Relaxed point defects in In2Mo3O12 (Pbcn)

Each is one defect in a periodic cell, named by the atoms that it adds and removes. Nearby atoms may have rearranged, and its site needn't be the most stable one. Unless it was free, the lattice is the bulk crystal's, which may come from another functional.

One interstitial Fe atom (FeIn8Mo12O48, net moment 4 μB), relaxed in r2SCAN with the lattice free:
69
Lattice="-0.0457 9.5019 -0.1215 0.0705 -0.1218 9.6997 13.3744 9.3145 9.6769" pbc="T T T"
O 1.324 10.058 1.354
O 1.966 3.418 1.951
Mo 0.166 9.134 2.313
O 1.023 7.923 3.263
Mo 1.981 3.696 3.693
Mo 4.73 8.41 3.808
O 5.213 10.103 3.757
O 2.342 5.399 3.998
O 0.384 3.341 4.322
O 3.161 2.656 4.514
O 3.415 8.252 5.025
In 5.14 11.85 5.049
In 1.578 7.041 5.116
O 7.211 11.456 5.426
O 7.637 5.611 6.036
O 1.073 8.764 6.231
O 5.338 3.924 6.624
O 4.421 10.594 6.621
Fe 2.752 9.718 6.694
O 2.357 6.028 6.834
Mo 6.616 4.937 7.31
O 9.131 10.89 7.474
O 1.403 0.905 8.19
O 5.865 6.242 8.22
O 7.574 13.474 8.263
Mo 1.916 5.651 8.504
Mo 4.646 10.388 8.502
O 6.397 10.775 8.56
O 1.533 3.939 8.658
O 0.507 6.62 8.905
O 4.468 8.771 9.181
In 8.202 11.666 9.232
In 11.742 16.429 9.349
O 3.687 11.557 9.399
O 3.224 6.056 9.608
O 10.053 12.597 9.707
In 1.612 2.163 9.873
In 5.063 6.969 10.069
O 9.769 7.254 10.056
O 12.797 11.865 10.085
O 8.848 9.969 10.368
O 6.97 7.824 10.521
O 11.915 14.617 10.488
Mo 11.488 12.912 10.657
Mo 8.618 8.306 10.89
O 5.735 5.216 11.046
O 12.35 17.652 10.968
O 7.453 12.472 11.066
O 4.27 7.761 11.922
Mo 6.752 13.799 11.98
O 11.204 12.544 12.357
O 8.834 8.204 12.641
O 8.023 14.853 12.623
O 12.733 10.031 13.198
O 5.776 13.144 13.288
O 6.167 7.279 13.959
In 8.27 6.903 14.245
In 11.838 11.671 14.196
O 9.983 10.657 14.415
O 10.245 16.071 14.661
O 13.018 15.503 15.13
O 11.076 13.373 15.202
O 8.238 8.626 15.513
Mo 8.675 10.338 15.55
Mo 11.372 15.064 15.575
O 12.449 10.831 16.045
Mo 13.202 9.568 17.01
O 11.151 15.266 17.311
O 12.097 8.528 17.917
